Relaxed structures: Im-3m Li(100) on Fm-3m LaTe(100)

9 cells of Li(100) on 5 of LaTe(100), with [010] along [01-3]; the film is strained by −1.9% and −1.9% in the plane and +3.8% along its normal. The learned potential PET-MAD placed the film on the substrate, for up to three pairs of terminations. DFT then relaxed up to 6 Å on each side of the interface, with the rest of the substrate held and the rest of the film rigid, and the same atoms of each slab alone.

The interface (La20Li63Te20), relaxed in r2SCAN+rVV10:
103
Lattice="4.5725 9.1449 0 -9.1449 4.5725 0 0 0 38.4" pbc="T T F"
Te -9.13 4.565 7.655
Te -4.557 4.565 7.655
Te 0.015 4.565 7.655
Te -4.557 9.137 7.655
Te 0.015 9.137 7.655
La -2.271 2.28 8.068
La -6.843 6.853 8.068
La -2.271 6.853 8.068
La 2.302 6.853 8.068
La -2.271 11.425 8.068
La -4.565 4.566 10.988
La 0.008 4.566 10.988
La -4.565 9.139 10.988
La 0.008 9.139 10.988
La -4.565 13.711 10.988
Te -2.278 2.281 11.142
Te -6.85 6.853 11.142
Te -2.278 6.853 11.142
Te 2.295 6.853 11.142
Te -2.278 11.426 11.142
Te -9.11 4.58 14.218
Te -4.552 4.565 14.212
Te 0.007 9.149 14.213
Te -4.551 9.161 14.219
Te 0.021 4.577 14.275
La 2.313 6.876 14.35
La -2.271 2.28 14.378
La -6.826 6.859 14.394
La -2.28 6.867 14.356
La -2.263 11.437 14.482
La -4.536 4.681 17.371
La -4.553 9.086 17.387
La 4.528 9.14 17.385
La 0.137 9.161 17.371
La 0.027 4.578 17.484
Te -2.282 2.346 17.639
Te 2.34 6.822 17.579
Te -2.199 6.92 17.602
Te -6.872 6.833 17.66
Te -2.245 11.439 17.822
Li -1.903 9.058 19.937
Li -4.21 2.625 19.974
Li -7.016 4.621 19.965
Li -4.29 11.151 20.001
Li -1.24 1.724 20.145
Li -2.683 5.978 20.121
Li 1.855 7.608 20.123
Li -5.848 7.487 20.168
Li 0.443 4.598 20.821
Li -4.905 5.165 21.892
Li -0.523 7.066 21.913
Li 4.169 8.573 21.895
Li 0.933 9.762 21.912
Li -1.94 11.399 21.947
Li -2.089 3.813 22.037
Li -3.682 8.421 21.969
Li -6.255 9.943 21.954
Li -8.08 6.67 22.05
Li -1.304 1.541 23.743
Li -2.723 6.149 23.725
Li -5.838 7.54 23.724
Li 1.876 7.565 23.684
Li -4.279 2.96 23.789
Li -7.24 4.508 23.771
Li 0.341 4.603 23.754
Li -1.304 9.162 23.792
Li -4.201 10.767 23.774
Li 1.069 2.279 25.503
Li -1.98 3.803 25.503
Li -5.028 5.327 25.503
Li 2.593 5.327 25.503
Li -0.455 6.851 25.503
Li -3.504 8.375 25.503
Li 4.117 8.375 25.503
Li 1.069 9.899 25.503
Li -1.98 11.424 25.503
Li -1.219 1.518 27.25
Li -4.268 3.042 27.25
Li -7.316 4.567 27.25
Li 0.305 4.567 27.25
Li -2.743 6.091 27.25
Li -5.792 7.615 27.25
Li 1.829 7.615 27.25
Li -1.219 9.139 27.25
Li -4.268 10.663 27.25
Li 1.068 2.284 29.009
Li -1.981 3.808 29.009
Li -5.029 5.332 29.009
Li 2.592 5.332 29.009
Li -0.456 6.856 29.009
Li -3.505 8.381 29.009
Li 4.116 8.381 29.009
Li 1.068 9.905 29.009
Li -1.981 11.429 29.009
Li -1.22 1.522 30.92
Li -4.269 3.046 30.92
Li -7.317 4.571 30.92
Li 0.304 4.571 30.92
Li -2.744 6.095 30.92
Li -5.793 7.619 30.92
Li 1.828 7.619 30.92
Li -1.22 9.143 30.92
Li -4.268 10.667 30.92

The strained slab of Im-3m Li(100) alone (Li63), relaxed in r2SCAN+rVV10:
63
Lattice="4.5725 9.1449 0 -9.1449 4.5725 0 0 0 24" pbc="T T F"
Li -1.224 1.517 6.608
Li -4.267 3.045 6.612
Li -7.308 4.566 6.595
Li 0.309 4.559 6.63
Li -2.745 6.087 6.601
Li -5.788 7.623 6.609
Li 1.833 7.605 6.628
Li -1.218 9.144 6.601
Li -4.265 10.668 6.613
Li 1.073 2.262 8.516
Li -1.986 3.806 8.52
Li -5.028 5.331 8.512
Li 2.609 5.321 8.524
Li -0.473 6.856 8.512
Li -3.496 8.38 8.513
Li 4.126 8.378 8.518
Li 1.065 9.907 8.511
Li -1.982 11.43 8.511
Li -1.218 1.516 10.26
Li -4.27 3.04 10.263
Li -7.306 4.556 10.271
Li 0.311 4.562 10.25
Li -2.746 6.087 10.267
Li -5.787 7.611 10.266
Li 1.829 7.611 10.254
Li -1.217 9.143 10.266
Li -4.262 10.661 10.266
Li 1.071 2.273 11.988
Li -1.977 3.797 11.988
Li -5.026 5.322 11.988
Li 2.595 5.322 11.988
Li -0.453 6.846 11.988
Li -3.502 8.37 11.988
Li 4.119 8.37 11.988
Li 1.071 9.894 11.988
Li -1.977 11.418 11.988
Li -1.217 1.513 13.735
Li -4.265 3.037 13.735
Li -7.314 4.561 13.735
Li 0.307 4.561 13.735
Li -2.741 6.086 13.735
Li -5.789 7.61 13.735
Li 1.831 7.61 13.735
Li -1.217 9.134 13.735
Li -4.265 10.658 13.735
Li 1.07 2.279 15.494
Li -1.978 3.803 15.494
Li -5.027 5.327 15.494
Li 2.594 5.327 15.494
Li -0.454 6.851 15.494
Li -3.503 8.375 15.494
Li 4.118 8.375 15.494
Li 1.07 9.899 15.494
Li -1.978 11.424 15.494
Li -1.218 1.517 17.405
Li -4.266 3.041 17.405
Li -7.315 4.566 17.405
Li 0.306 4.566 17.405
Li -2.742 6.09 17.405
Li -5.79 7.614 17.405
Li 1.83 7.614 17.405
Li -1.218 9.138 17.405
Li -4.266 10.662 17.405
